Relaxed structures from a DFT study of atomic I adsorbed on Mo/N-terminated β-Mo2N(001)

They can include metastable forms and reference structures, such as a clean host or a free molecule. Learned potentials proposed many of the starting structures, and made any amorphous part.

A slab (IMo72N36), relaxed in rev-vdW-DF2 with the first 72 atoms held:
109
Lattice="12.0037 0 0 -3.0009 9.0027 0 0 0 25" pbc="T T F"
Mo 1.511 1.5 6
Mo 7.512 1.5 6
Mo -1.49 4.501 6
Mo 4.511 4.501 6
Mo 1.51 7.502 6
Mo 7.512 7.502 6
N 0.01 0 6.094
N 6.012 0 6.094
N 3.011 3.001 6.094
N 9.013 3.001 6.094
N 0.01 6.002 6.094
N 6.012 6.002 6.094
Mo 4.511 1.5 6.188
Mo 10.513 1.5 6.188
Mo 1.511 4.501 6.188
Mo 7.512 4.501 6.188
Mo -1.49 7.502 6.188
Mo 4.511 7.502 6.188
Mo 3.011 0 7.997
Mo 9.013 0 7.997
Mo 0.01 3.001 7.997
Mo 6.012 3.001 7.997
Mo 3.011 6.002 7.997
Mo 9.013 6.002 7.997
N 1.511 1.5 8.091
N 7.512 1.5 8.091
N -1.49 4.501 8.091
N 4.511 4.501 8.091
N 1.51 7.502 8.091
N 7.512 7.502 8.091
Mo 0.01 0 8.185
Mo 6.012 0 8.185
Mo 3.011 3.001 8.185
Mo 9.013 3.001 8.185
Mo 0.01 6.002 8.185
Mo 6.012 6.002 8.185
Mo 4.511 1.5 9.993
Mo 10.513 1.5 9.993
Mo 1.511 4.501 9.993
Mo 7.512 4.501 9.993
Mo -1.49 7.502 9.993
Mo 4.511 7.502 9.993
N 3.011 0 10.088
N 9.013 0 10.088
N 0.01 3.001 10.088
N 6.012 3.001 10.088
N 3.011 6.002 10.088
N 9.013 6.002 10.088
Mo 1.511 1.5 10.182
Mo 7.512 1.5 10.182
Mo -1.49 4.501 10.182
Mo 4.511 4.501 10.182
Mo 1.51 7.502 10.182
Mo 7.512 7.502 10.182
Mo 0.01 0 11.99
Mo 6.012 0 11.99
Mo 3.011 3.001 11.99
Mo 9.013 3.001 11.99
Mo 0.01 6.002 11.99
Mo 6.012 6.002 11.99
N 4.511 1.5 12.084
N 10.513 1.5 12.084
N 1.511 4.501 12.084
N 7.512 4.501 12.084
N -1.49 7.502 12.084
N 4.511 7.502 12.084
Mo 3.011 0 12.178
Mo 9.013 0 12.178
Mo 0.01 3.001 12.178
Mo 6.012 3.001 12.178
Mo 3.011 6.002 12.178
Mo 9.013 6.002 12.178
N 3.007 3.004 14.048
N 3.015 9 14.048
N 9.015 3.002 14.062
N 0.002 6.007 14.063
N 6.02 5.996 14.063
N -2.993 9.002 14.062
Mo 1.52 1.498 14.152
Mo 4.511 1.5 14.236
Mo 7.503 1.503 14.153
Mo -1.496 4.51 14.167
Mo 4.516 4.491 14.153
Mo 1.506 7.512 14.153
Mo 7.518 7.494 14.167
Mo 10.513 1.5 14.266
Mo 1.524 4.506 14.265
Mo 7.525 4.507 14.268
Mo -1.503 7.497 14.268
Mo 4.498 7.497 14.265
Mo 3.036 0.03 16.001
Mo 0.007 3.006 15.981
Mo 5.987 2.97 16.001
Mo 3.011 6.002 15.988
Mo 9.013 6.002 15.981
Mo 6.015 8.998 15.98
Mo 5.968 0.037 16.077
Mo 3.055 2.963 16.077
Mo 9.044 3.01 16.058
Mo 0.005 5.971 16.057
Mo 6.016 6.033 16.057
Mo 8.982 8.994 16.058
N 1.472 1.508 16.276
N 7.55 1.492 16.276
N 4.516 4.53 16.278
N 1.505 7.473 16.279
N -1.495 4.51 16.352
N 7.517 7.494 16.352
I 4.512 1.501 18.23

A slab (IMo72N36), relaxed in rev-vdW-DF2 with the first 72 atoms held:
109
Lattice="12.0037 0 0 -3.0009 9.0027 0 0 0 25" pbc="T T F"
Mo 1.511 1.5 6
Mo 7.512 1.5 6
Mo -1.49 4.501 6
Mo 4.511 4.501 6
Mo 1.51 7.502 6
Mo 7.512 7.502 6
N 0.01 0 6.094
N 6.012 0 6.094
N 3.011 3.001 6.094
N 9.013 3.001 6.094
N 0.01 6.002 6.094
N 6.012 6.002 6.094
Mo 4.511 1.5 6.188
Mo 10.513 1.5 6.188
Mo 1.511 4.501 6.188
Mo 7.512 4.501 6.188
Mo -1.49 7.502 6.188
Mo 4.511 7.502 6.188
Mo 3.011 0 7.997
Mo 9.013 0 7.997
Mo 0.01 3.001 7.997
Mo 6.012 3.001 7.997
Mo 3.011 6.002 7.997
Mo 9.013 6.002 7.997
N 1.511 1.5 8.091
N 7.512 1.5 8.091
N -1.49 4.501 8.091
N 4.511 4.501 8.091
N 1.51 7.502 8.091
N 7.512 7.502 8.091
Mo 0.01 0 8.185
Mo 6.012 0 8.185
Mo 3.011 3.001 8.185
Mo 9.013 3.001 8.185
Mo 0.01 6.002 8.185
Mo 6.012 6.002 8.185
Mo 4.511 1.5 9.993
Mo 10.513 1.5 9.993
Mo 1.511 4.501 9.993
Mo 7.512 4.501 9.993
Mo -1.49 7.502 9.993
Mo 4.511 7.502 9.993
N 3.011 0 10.088
N 9.013 0 10.088
N 0.01 3.001 10.088
N 6.012 3.001 10.088
N 3.011 6.002 10.088
N 9.013 6.002 10.088
Mo 1.511 1.5 10.182
Mo 7.512 1.5 10.182
Mo -1.49 4.501 10.182
Mo 4.511 4.501 10.182
Mo 1.51 7.502 10.182
Mo 7.512 7.502 10.182
Mo 0.01 0 11.99
Mo 6.012 0 11.99
Mo 3.011 3.001 11.99
Mo 9.013 3.001 11.99
Mo 0.01 6.002 11.99
Mo 6.012 6.002 11.99
N 4.511 1.5 12.084
N 10.513 1.5 12.084
N 1.511 4.501 12.084
N 7.512 4.501 12.084
N -1.49 7.502 12.084
N 4.511 7.502 12.084
Mo 3.011 0 12.178
Mo 9.013 0 12.178
Mo 0.01 3.001 12.178
Mo 6.012 3.001 12.178
Mo 3.011 6.002 12.178
Mo 9.013 6.002 12.178
N 0.009 0.003 14.048
N 0.014 5.998 14.049
N 6.014 0 14.061
N 3.02 2.997 14.063
N 9.006 3.005 14.064
N 6.012 6.001 14.062
Mo 1.516 1.492 14.153
Mo 7.506 1.506 14.167
Mo -1.495 4.512 14.155
Mo 4.519 4.494 14.166
Mo -1.49 7.502 14.235
Mo 1.501 7.504 14.15
Mo 7.523 7.501 14.153
Mo 4.522 1.506 14.268
Mo 10.526 1.504 14.265
Mo 1.496 4.498 14.266
Mo 7.501 4.496 14.268
Mo 4.513 7.503 14.265
Mo 9.009 0.005 15.982
Mo 0.01 3.001 15.988
Mo 6.01 3.003 15.979
Mo 3.014 5.999 15.98
Mo 9.037 6.033 16.002
Mo -0.016 8.971 16.001
Mo 6.042 0.008 16.057
Mo 3.015 3.033 16.057
Mo 9.008 2.967 16.058
Mo -0.036 6.035 16.078
Mo 5.982 5.995 16.057
Mo -2.946 8.964 16.078
N 1.515 1.53 16.279
N 10.505 4.47 16.281
N 1.546 7.493 16.274
N 7.474 7.511 16.278
N 7.505 1.508 16.352
N 4.517 4.495 16.351
I -1.491 7.502 18.231
